Relaxed structures: Im-3m W(110) on Pnma Ni2Si(100)

11 cells of W(110) on 3 of Ni2Si(100), with [1-12] along [011]; the film is strained by +2.3% and −2.3% in the plane and +0.1% along its normal. The learned potential PET-MAD placed the film on the substrate, for up to three pairs of terminations. DFT then relaxed up to 6 Å on each side of the interface, with the rest of the substrate held and the rest of the film rigid, and the same atoms of each slab alone.

The interface (Ni60Si30W66), relaxed in r2SCAN+rVV10:
156
Lattice="3.698 6.9961 0 -7.396 6.9961 0 0 0 38.4" pbc="T T F"
Ni -6.472 7.453 7.203
Ni -2.774 7.453 7.203
Ni 0.924 7.453 7.203
Si -2.773 2.733 7.287
Si 0.924 2.733 7.287
Si -2.773 9.729 7.287
Si -4.623 6.284 7.667
Si -0.925 6.284 7.667
Si 2.773 6.284 7.667
Ni -0.925 3.982 7.797
Ni -4.623 10.978 7.797
Ni -0.925 10.978 7.797
Ni -0.925 1.614 8.359
Ni -4.623 8.61 8.359
Ni -0.925 8.61 8.359
Ni -2.773 5.438 8.76
Ni 0.925 5.438 8.76
Ni -2.773 12.434 8.76
Si -6.47 7.743 9.52
Si -2.772 7.743 9.52
Si 0.926 7.743 9.52
Ni -2.773 3.05 9.559
Ni 0.925 3.05 9.559
Ni -2.773 10.046 9.559
Si -0.923 4.261 10.066
Ni -4.622 6.555 10.145
Ni -0.924 6.555 10.145
Ni 2.774 6.555 10.145
Si -4.621 11.257 10.066
Si -0.923 11.257 10.066
Ni -0.925 1.965 10.853
Ni -4.623 8.961 10.853
Ni -0.925 8.961 10.853
Ni -2.774 4.97 11.257
Ni 0.924 4.97 11.257
Ni -2.774 11.966 11.257
Ni -6.472 7.411 11.83
Ni -2.774 7.411 11.83
Ni 0.924 7.411 11.83
Si -2.773 2.7 12.036
Si 0.924 2.699 12.036
Si -2.773 9.696 12.036
Si -4.622 6.198 12.44
Si -0.924 6.198 12.44
Si 2.773 6.198 12.44
Ni -0.925 3.917 12.626
Ni -4.622 10.913 12.626
Ni -0.924 10.913 12.626
Ni -0.874 1.447 13.303
Ni -4.619 8.39 13.289
Ni -0.964 8.423 13.301
Ni 0.921 5.527 13.718
Ni -2.751 12.559 13.719
Ni -2.792 5.542 13.756
Ni -2.768 3.004 14.247
Ni -2.789 10.042 14.236
Ni 0.938 3.061 14.259
Si 0.919 7.782 14.413
Si -6.427 7.834 14.612
Si -2.799 7.807 14.594
Si -0.949 4.239 14.882
Si -0.892 11.228 14.864
Ni 2.796 6.59 15.002
Si -4.644 11.243 14.963
Ni -0.926 6.562 15.078
Ni -4.628 6.492 15.222
Ni -4.603 9.028 15.725
Ni -0.981 9.123 15.84
Ni -0.851 2.147 15.878
Ni -2.709 11.669 16.111
Ni -2.773 4.532 16.229
Ni 0.815 4.757 16.213
Ni 0.974 7.473 16.566
Ni -2.79 7.271 16.745
Ni -6.461 7.315 16.785
Si 2.776 6.016 17.145
Si -0.967 5.943 17.249
Si -2.738 9.508 17.489
Si -4.746 6.077 17.576
Ni -4.75 10.77 17.57
Si 0.858 2.475 17.78
Si 0.951 9.45 17.791
Ni -0.94 10.681 18.032
Ni -0.915 3.842 18.053
Ni -0.863 7.988 18.112
Ni -4.551 8.336 18.071
Ni -0.913 1.076 18.198
Ni -2.856 5.393 18.421
Ni 0.986 5.961 18.423
Ni -2.982 12.104 18.356
W 1.345 4.356 20.126
W -0.976 5.783 20.143
W -3.321 7.12 20.121
W -3.659 10.214 20.056
W -0.656 2.541 20.231
W -2.945 3.811 20.214
W -5.225 5.155 20.242
W 3.337 6.366 20.172
W 1 7.705 20.177
W -5.765 8.241 20.166
W -1.316 9.027 20.214
W -0.492 0.959 22.41
W -0.805 4.164 22.403
W -3.138 5.457 22.391
W 1.195 6.053 22.365
W -5.511 6.716 22.399
W -1.152 7.35 22.39
W -3.508 8.625 22.364
W 0.867 9.25 22.428
W -5.851 9.874 22.373
W -1.484 10.537 22.405
W -3.842 11.789 22.357
W -0.64 2.575 24.631
W -2.998 3.845 24.631
W 1.378 4.478 24.622
W -5.351 5.119 24.622
W -0.977 5.755 24.624
W -3.332 7.033 24.631
W 1.034 7.658 24.631
W -5.688 8.299 24.62
W -1.323 8.931 24.627
W -3.672 10.204 24.617
W -4.011 13.378 24.622
W -0.476 0.982 26.858
W -0.812 4.162 26.858
W -3.166 5.434 26.858
W 1.205 6.07 26.858
W -5.519 6.706 26.858
W -1.149 7.342 26.858
W -3.502 8.614 26.858
W 0.868 9.25 26.858
W -5.855 9.886 26.858
W -1.485 10.522 26.858
W -3.838 11.794 26.858
W -0.644 2.57 29.087
W -2.997 3.842 29.087
W 1.373 4.478 29.087
W -5.35 5.114 29.087
W -0.98 5.75 29.087
W -3.333 7.022 29.087
W 1.037 7.658 29.087
W -5.686 8.294 29.087
W -1.316 8.93 29.087
W -3.669 10.202 29.087
W -4.006 13.382 29.087
W -0.478 0.979 31.238
W -0.814 4.159 31.238
W -3.168 5.432 31.238
W 1.203 6.068 31.238
W -5.521 6.704 31.238
W -1.151 7.34 31.238
W -3.504 8.612 31.238
W 0.866 9.248 31.238
W -5.857 9.884 31.238
W -1.487 10.52 31.238
W -3.84 11.792 31.238

The strained slab of Im-3m W(110) alone (W66), relaxed in r2SCAN+rVV10:
66
Lattice="3.698 6.9961 0 -7.396 6.9961 0 0 0 24" pbc="T T F"
W -0.644 2.566 6.484
W -2.997 3.838 6.484
W 1.373 4.473 6.484
W -5.351 5.11 6.484
W -0.98 5.745 6.484
W -3.334 7.018 6.484
W 1.037 7.654 6.484
W -5.687 8.29 6.484
W -1.317 8.926 6.484
W -3.67 10.198 6.484
W -4.006 13.378 6.484
W -0.476 0.977 8.647
W -0.813 4.157 8.647
W -3.166 5.429 8.647
W 1.205 6.065 8.647
W -5.519 6.701 8.647
W -1.149 7.337 8.647
W -3.502 8.609 8.647
W 0.868 9.245 8.647
W -5.856 9.881 8.647
W -1.485 10.517 8.647
W -3.838 11.789 8.647
W -0.644 2.567 10.894
W -2.998 3.839 10.894
W 1.373 4.475 10.894
W -5.351 5.111 10.894
W -0.981 5.747 10.894
W -3.334 7.019 10.894
W 1.036 7.655 10.894
W -5.687 8.291 10.894
W -1.317 8.928 10.894
W -3.67 10.2 10.894
W -4.006 13.38 10.894
W -0.476 0.978 13.12
W -0.812 4.158 13.12
W -3.166 5.43 13.12
W 1.205 6.066 13.12
W -5.519 6.702 13.12
W -1.149 7.338 13.12
W -3.502 8.61 13.12
W 0.869 9.246 13.12
W -5.855 9.882 13.12
W -1.485 10.518 13.12
W -3.838 11.79 13.12
W -0.644 2.566 15.348
W -2.997 3.838 15.348
W 1.373 4.474 15.348
W -5.35 5.11 15.348
W -0.98 5.746 15.348
W -3.333 7.018 15.348
W 1.037 7.654 15.348
W -5.686 8.29 15.348
W -1.316 8.926 15.348
W -3.669 10.198 15.348
W -4.005 13.378 15.348
W -0.478 0.975 17.5
W -0.814 4.155 17.5
W -3.167 5.427 17.5
W 1.203 6.063 17.5
W -5.521 6.699 17.5
W -1.15 7.335 17.5
W -3.504 8.607 17.5
W 0.867 9.243 17.5
W -5.857 9.879 17.5
W -1.487 10.515 17.5
W -3.84 11.787 17.5

The interface (Ni60Si30W66), relaxed in r2SCAN+rVV10:
156
Lattice="3.698 6.9961 0 -7.396 6.9961 0 0 0 38.4" pbc="T T F"
Ni -0.922 1.722 7.15
Ni -4.62 8.718 7.15
Ni -0.922 8.718 7.15
Ni -2.772 4.984 7.435
Ni 0.926 4.984 7.435
Ni -2.772 11.98 7.435
Si -2.772 2.739 7.987
Si 0.926 2.739 7.987
Si -2.772 9.735 7.987
Si -4.62 6.193 8.081
Si -0.922 6.193 8.081
Si 2.776 6.193 8.081
Ni -6.47 7.433 8.2
Ni -2.772 7.432 8.2
Ni 0.926 7.432 8.2
Ni -0.922 3.917 8.691
Ni -4.62 10.914 8.691
Ni -0.922 10.914 8.691
Ni -0.923 1.501 9.467
Ni -4.621 8.497 9.467
Ni -0.923 8.497 9.467
Ni -2.771 5.511 9.792
Ni 0.927 5.511 9.792
Ni -2.771 12.507 9.792
Ni -2.772 3.04 10.353
Ni 0.925 3.04 10.353
Ni -2.773 10.037 10.353
Si -6.47 7.736 10.578
Si -2.772 7.736 10.578
Si 0.926 7.736 10.578
Si -0.923 4.264 10.959
Si -4.621 11.26 10.959
Si -0.923 11.26 10.959
Ni -4.621 6.542 11.212
Ni -0.923 6.542 11.212
Ni 2.775 6.542 11.212
Ni -0.926 2.028 11.835
Ni -4.624 9.024 11.835
Ni -0.926 9.024 11.835
Ni -2.773 4.943 12.221
Ni 0.925 4.943 12.221
Ni -2.774 11.939 12.221
Ni -6.471 7.415 12.851
Ni -2.774 7.415 12.851
Ni 0.924 7.415 12.851
Si -2.773 2.7 13.037
Si 0.924 2.699 13.037
Si -2.773 9.696 13.037
Si -0.908 6.19 13.439
Si -4.614 6.206 13.452
Si 2.778 6.19 13.464
Ni -0.91 3.902 13.611
Ni -0.928 10.915 13.622
Ni -4.636 10.911 13.69
Ni -0.897 8.416 14.216
Ni -0.856 1.442 14.264
Ni -4.701 8.427 14.28
Ni -2.729 5.531 14.625
Ni 0.876 5.488 14.694
Ni -2.712 12.548 14.713
Ni -2.745 3.081 15.246
Ni -2.801 10.079 15.267
Ni 0.925 3.04 15.511
Si -2.755 7.842 15.458
Si 0.881 7.768 15.606
Si -0.876 4.319 15.839
Si -6.45 7.767 15.807
Ni 2.752 6.544 15.858
Si -0.968 11.319 15.868
Ni -4.504 6.53 16.001
Si -4.555 11.302 15.991
Ni -0.954 6.605 16.082
Ni -0.9 9.149 16.549
Ni -1.162 1.839 16.737
Ni -4.573 8.892 16.765
Ni -2.673 4.938 17.054
Ni 1.062 5.437 17.288
Ni -2.862 12.863 17.363
Ni -2.765 7.34 17.722
Ni -3.454 10.704 18.02
Si -2.669 2.938 18.077
Si 1.763 3.415 18.105
Ni -0.525 3.731 18.074
Ni 0.735 1.39 18.242
Si 2.624 6.824 18.194
Si -4.838 6.93 18.211
Ni 0.391 7.781 18.191
Ni -0.983 11.242 18.174
Si -1.087 5.96 18.301
Si -1.891 9.184 18.485
W -4.338 8.814 20.046
W -4.66 11.967 20.146
W -6.406 6.822 20.233
W 2.365 8.248 20.212
W 0.679 3.049 20.338
W -1.672 4.341 20.279
W -3.997 5.631 20.253
W 0.438 6.226 20.271
W -1.932 7.491 20.302
W -0.006 9.476 20.327
W -2.345 10.751 20.37
W -4.172 7.225 22.435
W -4.512 10.376 22.443
W -1.489 2.756 22.483
W -3.836 4.051 22.518
W 0.549 4.664 22.485
W -1.808 5.937 22.491
W 2.558 6.579 22.455
W 0.218 7.837 22.488
W -6.516 8.471 22.457
W -2.164 9.105 22.489
W -2.495 12.31 22.49
W 0.707 3.077 24.704
W -1.642 4.35 24.723
W -3.998 5.627 24.711
W 0.381 6.253 24.708
W -6.35 6.894 24.71
W -1.984 7.53 24.717
W 2.395 8.167 24.712
W -4.338 8.799 24.7
W 0.033 9.435 24.715
W -2.325 10.71 24.715
W -4.669 11.976 24.708
W -1.476 2.759 26.944
W -3.829 4.031 26.944
W 0.541 4.667 26.944
W -1.812 5.939 26.944
W 2.558 6.575 26.944
W -4.165 7.211 26.944
W 0.205 7.847 26.944
W -6.519 8.483 26.944
W -2.148 9.119 26.944
W -4.502 10.391 26.944
W -2.484 12.299 26.944
W 0.71 3.075 29.173
W -1.643 4.347 29.173
W -3.997 5.619 29.173
W 0.374 6.255 29.173
W -6.35 6.891 29.173
W -1.98 7.527 29.173
W 2.391 8.163 29.173
W -4.333 8.799 29.173
W 0.037 9.435 29.173
W -2.316 10.707 29.173
W -4.669 11.979 29.173
W -1.478 2.756 31.324
W -3.831 4.028 31.324
W 0.539 4.664 31.324
W -1.814 5.936 31.324
W 2.556 6.572 31.324
W -4.167 7.208 31.324
W 0.203 7.844 31.324
W -6.521 8.48 31.324
W -2.15 9.116 31.324
W -4.504 10.388 31.324
W -2.487 12.296 31.324

The interface (Ni60Si30W66), relaxed in r2SCAN+rVV10:
156
Lattice="3.698 6.9961 0 -7.396 6.9961 0 0 0 38.4" pbc="T T F"
Ni -2.773 4.843 7.098
Ni 0.925 4.842 7.098
Ni -2.773 11.839 7.098
Ni -6.47 7.342 7.718
Ni -2.772 7.342 7.718
Ni 0.927 7.342 7.718
Si -2.771 2.627 7.751
Si 0.927 2.627 7.751
Si -4.62 6.073 7.803
Si -0.922 6.073 7.803
Si 2.776 6.073 7.803
Si -2.771 9.623 7.751
Ni -0.923 3.864 8.409
Ni -4.621 10.86 8.409
Ni -0.923 10.86 8.409
Ni -0.923 1.465 8.876
Ni -4.621 8.461 8.876
Ni -0.923 8.461 8.876
Ni -2.771 5.466 9.4
Ni 0.927 5.466 9.4
Ni -2.771 12.462 9.4
Ni -2.773 3.023 10.042
Ni 0.925 3.023 10.042
Ni -2.773 10.019 10.042
Si -6.469 7.728 10.079
Si -2.771 7.728 10.079
Si 0.927 7.728 10.079
Si -0.923 4.254 10.642
Si -4.621 11.25 10.642
Si -0.923 11.25 10.642
Ni -4.621 6.543 10.727
Ni -0.923 6.543 10.727
Ni 2.775 6.543 10.727
Ni -0.926 1.973 11.372
Ni -4.624 8.969 11.372
Ni -0.926 8.969 11.372
Ni -2.774 4.97 11.814
Ni 0.924 4.97 11.814
Ni -2.774 11.966 11.814
Ni -6.471 7.415 12.393
Ni -2.774 7.415 12.393
Ni 0.924 7.415 12.393
Si -2.773 2.7 12.58
Si 0.924 2.699 12.58
Si -2.773 9.696 12.58
Si -4.622 6.198 12.983
Si -0.924 6.198 12.983
Si 2.773 6.198 12.983
Ni -0.925 3.917 13.17
Ni -4.622 10.913 13.17
Ni -0.924 10.913 13.17
Ni -0.903 1.459 13.805
Ni -1.016 8.382 13.818
Ni -4.519 8.385 13.879
Ni 0.89 5.591 14.305
Ni -2.779 5.694 14.329
Ni -2.724 12.589 14.283
Ni -2.749 3.127 14.75
Ni 0.922 3.093 14.758
Ni -2.777 10.089 14.805
Si 0.886 7.857 14.981
Si -6.401 7.858 15.062
Si -0.925 4.312 15.443
Si -4.638 11.341 15.419
Si -0.905 11.347 15.432
Ni 2.81 6.638 15.528
Si -2.765 7.896 15.502
Ni -4.567 6.599 15.865
Ni -0.972 6.562 15.86
Ni -0.853 9.146 16.109
Ni -0.908 2.14 16.261
Ni -4.67 9.221 16.27
Ni -2.758 4.73 16.744
Ni -2.792 11.78 16.745
Ni 0.899 4.648 16.788
Ni 1.009 7.261 17.108
Ni -6.476 7.359 17.217
Si 2.8 5.958 17.686
Si -2.796 9.526 17.837
Si 0.966 9.443 17.869
Ni -2.691 6.743 18.016
Ni -0.946 10.73 17.989
Si 0.9 2.492 18.15
Si -4.875 5.948 18.082
Si -0.536 5.951 18.102
Ni -0.997 3.755 18.239
Ni -4.629 10.875 18.246
Ni -0.868 8.255 18.284
Ni -0.952 1.004 18.489
Ni -4.532 8.24 18.457
W -2.336 11.672 20.169
W -3.646 3.46 20.259
W 0.705 4.15 20.263
W -1.672 5.381 20.3
W 2.723 5.978 20.275
W 0.401 7.305 20.26
W -6.392 7.876 20.329
W -2.094 8.523 20.319
W -1.313 2.283 20.41
W -4.035 6.608 20.376
W -4.387 9.79 20.399
W 0.853 2.511 22.536
W -3.859 5.03 22.527
W 0.527 5.703 22.499
W -6.219 6.3 22.511
W -1.829 6.964 22.522
W 2.534 7.597 22.541
W 0.175 8.866 22.498
W -2.168 10.146 22.497
W -4.522 11.411 22.533
W -1.489 3.801 22.551
W -4.202 8.21 22.562
W -1.334 2.185 24.761
W 0.688 4.1 24.763
W -1.663 5.369 24.758
W 2.701 6.003 24.756
W -4.024 6.634 24.763
W 0.349 7.279 24.762
W -6.376 7.907 24.766
W -2.003 8.547 24.757
W -4.353 9.822 24.763
W 0.011 10.452 24.756
W -2.339 11.723 24.758
W 0.854 2.505 26.993
W -1.499 3.777 26.993
W -3.852 5.049 26.993
W 0.518 5.685 26.993
W -6.205 6.321 26.993
W -1.835 6.957 26.993
W 2.535 7.593 26.993
W -4.188 8.229 26.993
W 0.182 8.865 26.993
W -2.171 10.137 26.993
W -4.524 11.409 26.993
W -1.33 2.185 29.222
W 0.687 4.093 29.222
W -1.666 5.365 29.222
W 2.704 6.001 29.222
W -4.02 6.637 29.222
W 0.351 7.273 29.222
W -6.373 7.909 29.222
W -2.003 8.545 29.222
W -4.356 9.817 29.222
W 0.015 10.453 29.222
W -2.339 11.725 29.222
W 0.852 2.502 31.373
W -1.501 3.774 31.373
W -3.854 5.046 31.373
W 0.516 5.682 31.373
W -6.207 6.318 31.373
W -1.837 6.954 31.373
W 2.533 7.59 31.373
W -4.19 8.226 31.373
W 0.18 8.862 31.373
W -2.173 10.134 31.373
W -4.526 11.406 31.373
